Relaxed crystal structures

YbNi5 (P6/mmm), relaxed in r2SCAN:
{"group": "P6/mmm", "cell": {"a": 4.832, "c": 3.899}, "sites": [["Yb", "1a", 0, 0, 0], ["Ni", "2c", "1/3", "2/3", 0], ["Ni", "3g", 0.5, 0, 0.5]]}

Ti5Mn7 (P-3m1), no spin, relaxed in r2SCAN:
{"group": "P-3m1", "cell": {"a": 4.772, "c": 7.852}, "sites": [["Ti", "1a", 0, 0, 0], ["Ti", "2d", "1/3", "2/3", 0.0701], ["Ti", "2d", "1/3", "2/3", 0.4406], ["Mn", "1b", 0, 0, 0.5], ["Mn", "6i", 0.1735, 0.8265, 0.7422]]}
